Relaxed structures: Pnma BaCl2(101) on P-1 HfZrO4(110) [baddeleyite (110)]

2 cells of BaCl2(101) on 3 of HfZrO4(110), with [010] along [1-11]; the film is strained by +3.2% and −3.4% in the plane and +0.3% along its normal. The learned potential PET-MAD placed the film on the substrate, for up to three pairs of terminations. DFT then relaxed up to 6 Å on each side of the interface, with the rest of the substrate held and the rest of the film rigid, and the same atoms of each slab alone.

The interface (24 Ba, 48 Cl, 30 Hf, 120 O and 30 Zr atoms), relaxed in r2SCAN+rVV10:
252
Lattice="6.1154 7.2366 0 -9.7685 7.2366 0 0 0 50.4" pbc="T T F"
O -2.73 4.171 7.005
O 2.565 4.171 7.005
O -1.909 11.407 7.005
O -5.51 4.26 7.054
O -0.215 4.26 7.054
O -8.31 7.136 7.131
O -3.016 7.136 7.131
O 2.279 7.136 7.131
O -4.689 11.496 7.054
O -5.727 7.72 7.334
O -0.432 7.72 7.334
O 4.862 7.72 7.334
Zr -1.393 2.577 7.367
Zr -5.867 9.813 7.367
Zr -0.573 9.813 7.367
Hf -6.779 5.886 7.515
Hf -1.485 5.886 7.515
Hf 3.81 5.886 7.515
O 0.282 2.271 8.488
O -4.192 9.508 8.488
O 1.103 9.508 8.488
Hf -4.044 4.072 8.631
Hf 1.251 4.072 8.631
Hf -3.223 11.308 8.631
Zr -9.341 7.468 8.767
Zr -4.046 7.468 8.767
Zr 1.249 7.468 8.767
O -2.39 2.699 9.021
O -6.864 9.935 9.021
O -1.569 9.935 9.021
O -5.312 5.776 9.089
O -0.017 5.776 9.089
O -4.491 13.013 9.089
O -2.643 5.686 9.202
O 2.652 5.686 9.202
O -1.822 12.922 9.202
O -8.157 7.901 10.558
O -2.862 7.901 10.558
O 2.433 7.901 10.558
O -5.516 7.989 10.628
O -0.221 7.989 10.628
O 5.073 7.989 10.628
O -4.043 3.63 10.709
O 1.252 3.63 10.709
O -3.222 10.866 10.709
Zr -6.701 6.223 10.87
Zr -1.407 6.223 10.87
Zr 3.888 6.223 10.87
Hf -2.334 2.382 11.058
Hf -6.808 9.619 11.058
Hf -1.513 9.619 11.058
O -1.405 4.187 11.303
O -5.879 11.424 11.303
O -0.585 11.423 11.303
O -4.956 5.944 12.026
O 0.339 5.944 12.026
O -4.135 13.181 12.026
Hf 0.399 0.52 12.337
Hf -4.075 7.757 12.337
Hf 1.22 7.757 12.337
Zr -4.963 3.945 12.524
Zr 0.331 3.945 12.524
Zr -4.143 11.182 12.524
O -7.617 6.556 12.645
O -2.322 6.556 12.645
O 2.972 6.556 12.645
O -0.898 2.16 12.74
O -5.372 9.397 12.74
O -0.077 9.397 12.74
O 1.75 2.221 12.789
O -2.724 9.458 12.789
O 2.571 9.458 12.789
O -3.684 4.405 14.194
O 1.611 4.405 14.194
O -1.036 4.466 14.243
O -2.863 11.642 14.194
O -5.509 11.703 14.243
O -0.215 11.703 14.243
O -9.38 7.307 14.338
O -4.085 7.307 14.338
O 1.209 7.307 14.338
Zr -2.265 2.681 14.458
Zr -6.739 9.918 14.458
Zr -1.444 9.918 14.458
Hf -7.627 6.106 14.645
Hf -2.332 6.106 14.645
Hf 2.962 6.106 14.645
O -6.746 7.919 14.956
O -1.452 7.919 14.956
O 3.843 7.919 14.956
O -0.495 2.428 15.65
O -4.969 9.664 15.65
O 0.326 9.664 15.65
Hf -4.909 4.24 15.961
Hf 0.386 4.24 15.961
Hf -4.088 11.477 15.961
Zr -0.503 0.428 16.148
Zr -4.976 7.665 16.148
Zr 0.318 7.665 16.148
O -3.156 3.039 16.269
O 2.139 3.039 16.269
O -2.335 10.276 16.269
O -6.206 5.88 16.364
O -3.557 5.941 16.413
O -0.911 5.88 16.364
O 1.737 5.941 16.413
O 4.384 5.88 16.364
O -2.737 13.178 16.413
O -8.992 8.125 17.818
O -3.697 8.125 17.818
O 1.598 8.125 17.818
O -6.343 8.186 17.867
O -1.049 8.186 17.867
O 4.246 8.186 17.867
O -4.919 3.791 17.962
O 0.376 3.791 17.962
O -4.098 11.027 17.962
Zr -7.572 6.401 18.083
Zr -2.278 6.401 18.083
Zr 3.017 6.401 18.083
Hf -3.166 2.589 18.27
Hf 2.128 2.589 18.27
Hf -2.346 9.826 18.27
O -2.285 4.402 18.581
O 3.009 4.402 18.581
O -1.465 11.639 18.581
O 4.779 6.148 19.283
O -5.802 6.151 19.272
O -0.514 6.152 19.29
Hf -0.427 0.716 19.572
Hf -4.926 7.969 19.564
Hf 0.388 7.96 19.578
Zr -0.522 4.131 19.748
Zr 0.287 11.365 19.742
Zr -5.016 11.364 19.752
O -8.447 6.74 19.912
O 2.117 6.737 19.909
O -3.161 6.776 19.895
O -1.719 2.359 19.965
O -6.224 9.588 20.003
O -0.923 9.586 19.995
O 1.733 9.676 20.037
O 0.917 2.44 20.066
O -3.566 9.674 20.053
O 0.743 4.621 21.436
O -4.55 4.665 21.36
O -3.764 11.868 21.405
O 3.365 4.601 21.505
O -1.874 4.676 21.455
O -1.075 11.818 21.486
O -0.401 0.313 21.575
O -4.898 7.599 21.574
O 0.409 7.646 21.603
Zr -3.102 2.91 21.745
Zr -2.337 10.126 21.779
Zr 2.115 2.886 21.851
Hf -3.174 6.305 21.899
Hf 2.099 6.334 21.981
Hf -2.381 13.481 21.972
O -2.245 8.101 22.226
O 3.048 8.126 22.166
O -7.626 8.083 22.268
O -1.336 2.652 22.945
Hf -5.65 4.413 23.106
Hf -0.411 4.477 23.105
O -5.935 9.841 23.093
Hf -4.988 11.699 23.118
O -0.629 9.909 23.207
Zr -5.888 7.751 23.294
Zr 4.751 7.78 23.278
O -4.019 3.307 23.434
Zr -0.551 7.791 23.353
O 3.555 6.107 23.515
O -3.32 10.518 23.484
O 1.2 3.332 23.642
O -7.029 5.974 23.58
O -1.752 6.037 23.592
O -4.467 6.176 23.554
O 0.785 6.209 23.613
O -3.664 13.344 23.634
Ba -2.234 11.497 25.547
Cl -1.012 1.455 25.642
Ba -3.255 6.085 25.724
Cl -5.558 8.14 25.812
Cl -5.359 11.431 25.82
Cl -1.298 8.369 25.852
Cl -5.44 4.153 26.007
Ba 1.678 2.699 26.442
Cl -0.881 4.581 26.876
Cl 1.905 8.297 27.059
Cl -8.439 6.772 27.273
Ba 4.282 6.602 27.595
Ba -0.366 7.126 28.743
Cl -3.818 6.613 28.774
Cl -1.36 10.302 28.779
Ba -3.366 3.39 28.852
Cl 2.042 5.037 29.055
Cl -0.952 1.541 29.54
Cl -6.903 8.95 29.471
Cl -4.025 12.385 29.785
Ba -7.162 5.936 30.097
Ba -4.024 9.429 30.351
Cl -1.262 4.788 30.592
Cl 1.739 8.325 30.597
Cl -4.752 4.357 31.475
Cl -1.694 7.975 31.475
Ba 0.972 3.135 31.813
Ba 4.03 6.753 31.813
Cl -8.856 7.372 32.303
Cl -5.798 10.99 32.303
Cl -5.108 7.574 32.833
Cl -2.05 11.193 32.833
Cl -1.97 2.355 33.19
Cl 1.088 5.973 33.19
Ba -2.606 5.642 33.252
Ba 0.452 9.26 33.252
Ba -7.418 6.408 34.823
Ba -4.36 10.026 34.823
Cl 1.712 2.458 34.887
Cl 4.769 6.076 34.887
Cl -4.915 4.475 35.243
Cl -1.858 8.093 35.243
Cl -1.171 4.677 35.772
Cl 1.887 8.295 35.772
Ba -1.229 1.679 36.262
Ba 1.829 5.297 36.262
Cl -5.272 7.694 36.599
Cl -2.215 11.313 36.599
Cl -8.738 7.31 37.511
Cl -5.681 10.928 37.511
Ba -3.001 6.122 37.761
Ba 0.057 9.74 37.761
Cl -3.076 3.129 38.286
Cl -0.018 6.747 38.286
Cl 0.649 3.359 38.947
Cl 3.707 6.977 38.947
Cl -5.938 5.367 39.203
Cl -2.881 8.985 39.203
Ba -6.584 8.626 39.467
Ba -3.527 12.244 39.467
Ba -1.659 2.182 40.812
Cl -2.205 5.411 40.751
Ba 1.399 5.8 40.812
Cl 0.853 9.029 40.751
Cl -9.021 7.576 41.154
Cl -5.963 11.194 41.154
Ba -5.079 4.623 42.075
Cl -5.012 7.64 42.139
Ba -2.021 8.241 42.075
Cl -1.954 11.259 42.139
Cl -2.947 2.969 43.362
Cl 0.111 6.588 43.362

The strained slab of Pnma BaCl2(101) alone (24 Ba and 48 Cl atoms), relaxed in r2SCAN+rVV10:
72
Lattice="6.1154 7.2366 0 -9.7685 7.2366 0 0 0 32" pbc="T T F"
Cl -7.05 9.104 6.705
Cl -3.992 12.72 6.701
Cl -5.03 4.388 7.923
Cl -1.974 8.005 7.914
Ba -4.956 7.402 7.958
Ba -1.899 11.018 7.955
Cl -1.024 4.437 8.884
Cl 2.036 8.052 8.886
Ba 1.373 2.59 9.229
Ba 4.435 6.207 9.228
Cl -7.813 6.619 9.286
Cl -4.75 10.239 9.286
Ba -3.461 3.389 10.564
Ba -0.404 7.008 10.566
Cl -4.069 6.663 10.823
Cl -1.017 10.278 10.823
Cl -0.925 1.406 11.074
Cl 2.135 5.024 11.075
Cl -6.943 8.895 11.749
Cl -3.887 12.514 11.751
Ba -7.02 5.904 12.272
Ba -3.962 9.523 12.272
Cl -1.299 4.689 12.495
Cl 1.758 8.308 12.495
Cl -4.735 4.347 13.441
Cl -1.678 7.965 13.441
Ba 0.989 3.125 13.779
Ba 4.047 6.743 13.779
Cl -8.839 7.362 14.268
Cl -5.782 10.98 14.268
Cl -5.091 7.564 14.799
Cl -2.033 11.183 14.799
Cl -1.953 2.345 15.155
Ba -2.589 5.632 15.218
Cl 1.104 5.963 15.155
Ba 0.469 9.25 15.218
Ba -7.401 6.398 16.788
Ba -4.343 10.016 16.788
Cl 1.729 2.448 16.852
Cl 4.786 6.066 16.852
Cl -4.899 4.465 17.209
Cl -1.841 8.083 17.209
Cl -1.154 4.667 17.738
Cl 1.904 8.285 17.738
Ba -1.212 1.669 18.227
Ba 1.845 5.287 18.227
Cl -5.256 7.684 18.565
Cl -2.198 11.303 18.565
Cl -8.721 7.3 19.477
Cl -5.664 10.918 19.477
Ba -2.984 6.112 19.726
Ba 0.074 9.73 19.726
Cl -3.059 3.119 20.251
Cl -0.002 6.737 20.251
Cl 0.666 3.349 20.913
Cl 3.724 6.967 20.913
Cl -5.921 5.357 21.168
Cl -2.864 8.975 21.168
Ba -6.568 8.616 21.433
Ba -3.51 12.235 21.433
Cl -2.188 5.401 22.716
Cl 0.87 9.019 22.716
Ba -1.642 2.172 22.777
Ba 1.415 5.79 22.777
Cl -9.004 7.566 23.12
Cl -5.946 11.184 23.12
Ba -5.062 4.613 24.04
Ba -2.004 8.232 24.04
Cl -4.995 7.631 24.104
Cl -1.937 11.249 24.104
Cl -2.93 2.959 25.327
Cl 0.128 6.578 25.327

The interface (24 Ba, 48 Cl, 30 Hf, 120 O and 30 Zr atoms), relaxed in r2SCAN+rVV10:
252
Lattice="6.1154 7.2366 0 -9.7685 7.2366 0 0 0 51.2" pbc="T T F"
O -2.73 4.171 6.834
O 2.565 4.171 6.834
O -1.909 11.407 6.834
O -5.51 4.26 6.883
O -0.215 4.26 6.883
O -4.689 11.496 6.883
O -8.31 7.136 6.96
O -3.016 7.136 6.96
O 2.279 7.136 6.96
Zr -1.393 2.577 7.196
O -5.727 7.72 7.163
O -0.432 7.72 7.163
O 4.862 7.72 7.163
Zr -5.867 9.813 7.196
Zr -0.573 9.813 7.196
Hf -6.779 5.886 7.344
Hf -1.485 5.886 7.344
Hf 3.81 5.886 7.344
O 0.282 2.271 8.316
O -4.192 9.508 8.316
O 1.103 9.508 8.316
Hf -4.044 4.072 8.46
Hf 1.251 4.072 8.46
Hf -3.223 11.308 8.46
Zr -9.341 7.468 8.596
Zr -4.046 7.468 8.596
Zr 1.249 7.468 8.596
O -2.39 2.699 8.85
O -6.864 9.935 8.85
O -1.569 9.935 8.85
O -5.312 5.776 8.918
O -0.017 5.776 8.918
O -4.491 13.013 8.918
O -2.643 5.686 9.031
O 2.652 5.686 9.031
O -1.822 12.922 9.031
O -8.157 7.901 10.387
O -2.862 7.901 10.387
O 2.433 7.901 10.387
O -4.043 3.63 10.537
O 1.252 3.63 10.537
O -5.516 7.989 10.457
O -0.221 7.989 10.457
O 5.073 7.989 10.457
O -3.222 10.866 10.537
Zr -6.701 6.223 10.699
Zr -1.407 6.223 10.699
Zr 3.888 6.223 10.699
Hf -2.334 2.382 10.886
Hf -6.808 9.619 10.886
Hf -1.513 9.619 10.886
O -1.405 4.187 11.132
O -5.879 11.424 11.132
O -0.585 11.423 11.132
O -4.956 5.944 11.855
O 0.339 5.944 11.855
O -4.135 13.181 11.855
Hf 0.399 0.52 12.166
Hf -4.075 7.757 12.166
Hf 1.22 7.757 12.166
Zr -4.963 3.945 12.353
Zr 0.331 3.945 12.353
Zr -4.143 11.182 12.353
O -7.617 6.556 12.473
O -2.322 6.556 12.473
O 2.972 6.556 12.473
O -0.898 2.16 12.569
O 1.75 2.221 12.618
O -5.372 9.397 12.569
O -0.077 9.397 12.569
O -2.724 9.458 12.618
O 2.571 9.458 12.618
O -3.684 4.405 14.023
O 1.611 4.405 14.023
O -2.863 11.642 14.023
O -1.036 4.466 14.071
O -5.509 11.703 14.071
O -0.215 11.703 14.071
O -9.38 7.307 14.167
O -4.085 7.307 14.167
O 1.209 7.307 14.167
Zr -2.265 2.681 14.287
Zr -6.739 9.918 14.287
Zr -1.444 9.918 14.287
Hf -7.627 6.106 14.474
Hf -2.332 6.106 14.474
Hf 2.962 6.106 14.474
O -6.746 7.919 14.785
O -1.452 7.919 14.785
O 3.843 7.919 14.785
O -0.495 2.428 15.479
O -4.969 9.664 15.479
O 0.326 9.664 15.479
Hf -4.909 4.24 15.79
Hf 0.386 4.24 15.79
Hf -4.088 11.477 15.79
Zr -0.503 0.428 15.977
Zr -4.976 7.665 15.977
Zr 0.318 7.665 15.977
O -3.156 3.039 16.098
O 2.139 3.039 16.098
O -2.335 10.276 16.098
O -6.206 5.88 16.193
O -3.557 5.941 16.242
O -0.911 5.88 16.193
O 1.737 5.941 16.242
O 4.384 5.88 16.193
O -2.737 13.178 16.242
O -8.992 8.125 17.647
O -3.697 8.125 17.647
O 1.598 8.125 17.647
O -6.343 8.186 17.695
O -1.049 8.186 17.695
O 4.246 8.186 17.695
O -4.919 3.791 17.791
O 0.376 3.791 17.791
O -4.098 11.027 17.791
Zr -7.572 6.401 17.911
Zr -2.278 6.401 17.911
Zr 3.017 6.401 17.911
Hf -3.166 2.589 18.098
Hf 2.128 2.589 18.098
Hf -2.346 9.826 18.098
O -2.285 4.402 18.409
O 3.009 4.402 18.409
O -1.465 11.639 18.409
O 4.781 6.147 19.112
O -5.798 6.153 19.091
O -0.521 6.157 19.12
Hf -0.434 0.718 19.412
Hf -4.917 7.961 19.417
Hf 0.383 7.965 19.393
Zr -0.524 4.132 19.582
Zr -5.013 11.361 19.58
Zr 0.292 11.369 19.552
O 2.114 6.737 19.721
O -8.448 6.751 19.749
O -3.145 6.785 19.745
O -1.726 2.357 19.806
O -6.214 9.582 19.821
O -0.919 9.594 19.827
O 0.914 2.434 19.892
O -3.564 9.679 19.886
O 1.739 9.671 19.875
O -4.523 4.683 21.148
O 0.716 4.655 21.219
O -3.758 11.86 21.246
O -1.896 4.628 21.339
O 3.391 4.606 21.308
O -1.068 11.861 21.277
O 5.689 7.548 21.418
O -4.919 7.559 21.442
O 0.44 7.654 21.416
Zr -3.102 2.863 21.6
Zr -2.337 10.168 21.613
Zr 2.127 2.895 21.656
Hf -3.166 6.327 21.77
Hf 2.099 6.279 21.757
Hf -2.397 13.523 21.795
O 3.081 8.062 21.994
O -2.271 8.161 22.049
O -7.626 8.092 22.145
Hf -5.647 4.471 22.817
O -1.322 2.588 22.857
O -5.873 9.833 22.884
Hf -0.455 4.45 22.968
O -0.65 9.971 23.045
Hf -4.961 11.663 22.962
Zr -0.534 7.848 23.13
O -4.101 3.28 23.244
Zr 4.721 7.74 23.175
Zr -5.894 7.763 23.196
O 1.289 3.465 23.355
O -7.03 5.952 23.433
O 3.503 6.006 23.397
O -1.74 6.133 23.381
O 0.809 6.205 23.414
O -3.262 10.583 23.364
O -4.46 6.141 23.465
O -3.689 13.362 23.453
Cl 3.349 8.399 25.311
Ba -2.143 11.727 25.359
Cl -0.777 4.245 25.576
Ba 1.937 5.725 25.626
Cl -0.308 8.055 25.655
Cl -5.549 8.243 25.658
Ba -3.107 6.402 25.801
Cl -5.153 11.582 25.844
Cl -8.959 7.437 26.252
Cl -5.682 5.107 27.281
Ba -1.219 2.058 27.64
Cl -2.643 9.256 27.567
Cl -1.936 5.547 28.515
Cl 1.698 9.166 28.499
Cl 1.808 2.74 28.819
Ba -7.58 6.932 28.941
Ba -4.884 10.652 28.948
Cl 5.187 6.484 29.138
Cl 1.54 6.017 30.036
Ba -0.839 8.045 30.124
Ba -4.213 4.421 30.242
Cl -4.856 7.758 30.161
Cl -1.685 11.358 30.228
Cl -1.682 2.634 30.438
Ba 0.719 3.673 31.869
Ba 3.777 7.291 31.869
Cl -8.41 7.623 31.933
Cl -5.353 11.242 31.933
Cl -1.783 5.607 32.29
Cl 1.275 9.225 32.29
Cl -5.528 5.404 32.819
Cl -2.47 9.023 32.819
Ba -5.469 8.402 33.309
Ba -2.412 12.021 33.309
Cl -1.426 2.387 33.646
Cl 1.632 6.005 33.646
Cl 2.04 2.771 34.558
Cl 5.097 6.389 34.558
Ba -3.685 3.993 34.896
Ba -0.627 7.611 34.896
Cl -3.625 6.993 35.386
Cl -0.567 10.611 35.386
Cl -7.373 6.79 35.916
Cl -4.316 10.409 35.916
Ba -0.107 1.486 36.335
Cl -0.742 4.773 36.273
Ba 2.951 5.104 36.335
Cl 2.315 8.392 36.273
Cl -4.433 4.673 37.954
Ba -5.109 7.906 37.986
Cl -1.375 8.291 37.954
Ba -2.051 11.525 37.986
Cl 2.154 2.675 38.316
Cl 5.212 6.294 38.316
Cl -1.609 2.475 38.827
Cl 1.449 6.094 38.827
Ba -1.506 5.446 39.261
Ba 1.552 9.064 39.261
Cl -7.3 6.634 39.727
Cl -4.243 10.252 39.727
Cl -3.725 6.88 40.746
Cl -0.667 10.498 40.746
Ba 0.159 1.099 40.923
Ba 3.216 4.717 40.923
Cl 0.155 4.169 41.527
Cl 3.213 7.787 41.527
Cl -6.778 9.122 42.243
Cl -3.72 12.741 42.243
Ba -6.253 5.902 42.656
Ba -3.195 9.52 42.656
Cl -4.251 7.307 44.346
Cl -1.193 10.925 44.346

The strained slab of Pnma BaCl2(101) alone (24 Ba and 48 Cl atoms), relaxed in r2SCAN+rVV10:
72
Lattice="6.1154 7.2366 0 -9.7685 7.2366 0 0 0 33.6" pbc="T T F"
Cl -4.935 5.106 6.62
Cl -1.877 8.724 6.62
Ba -2.897 6.481 8.271
Ba 0.161 10.099 8.271
Cl -2.366 3.278 8.665
Cl 0.691 6.896 8.665
Cl 0.48 0.991 9.391
Cl 3.538 4.609 9.391
Ba 0.481 4.052 9.968
Ba 3.539 7.67 9.968
Cl -5.416 5.508 10.171
Cl -2.358 9.126 10.171
Cl -1.83 5.749 11.176
Cl 1.228 9.367 11.176
Ba -7.632 6.956 11.644
Ba -4.574 10.575 11.644
Cl 2.246 2.681 12.075
Cl 5.304 6.299 12.075
Cl -1.515 2.474 12.578
Cl 1.542 6.093 12.578
Ba -4.03 4.483 12.913
Cl -4.693 7.717 12.934
Ba -0.972 8.101 12.913
Cl -1.635 11.335 12.934
Ba 0.734 3.667 14.562
Ba 3.792 7.285 14.562
Cl -8.395 7.617 14.626
Cl -5.337 11.236 14.626
Cl -1.768 5.601 14.983
Cl 1.29 9.219 14.983
Cl -5.513 5.398 15.512
Cl -2.455 9.017 15.512
Ba -5.454 8.396 16.002
Ba -2.397 12.015 16.002
Cl -1.411 2.381 16.339
Cl 1.647 5.999 16.339
Cl 2.055 2.765 17.251
Cl 5.113 6.383 17.251
Ba -3.67 3.987 17.589
Ba -0.612 7.605 17.589
Cl -3.61 6.987 18.079
Cl -0.552 10.605 18.079
Cl -7.358 6.784 18.609
Cl -4.301 10.403 18.609
Ba -0.092 1.48 19.028
Cl -0.727 4.767 18.966
Ba 2.966 5.098 19.028
Cl 2.33 8.385 18.966
Cl -4.418 4.667 20.648
Cl -1.36 8.285 20.648
Ba -5.094 7.9 20.679
Ba -2.036 11.519 20.679
Cl 2.169 2.669 21.009
Cl 5.227 6.288 21.009
Cl -1.594 2.469 21.52
Cl 1.464 6.088 21.52
Ba -1.491 5.44 21.954
Ba 1.567 9.058 21.954
Cl -7.285 6.628 22.42
Cl -4.228 10.246 22.42
Cl -3.71 6.874 23.439
Cl -0.652 10.492 23.439
Ba 0.174 1.093 23.616
Ba 3.231 4.711 23.616
Cl 0.17 4.163 24.22
Cl 3.228 7.781 24.22
Cl -6.763 9.116 24.936
Cl -3.705 12.735 24.936
Ba -6.238 5.896 25.35
Ba -3.18 9.514 25.35
Cl -4.236 7.301 27.039
Cl -1.178 10.919 27.039
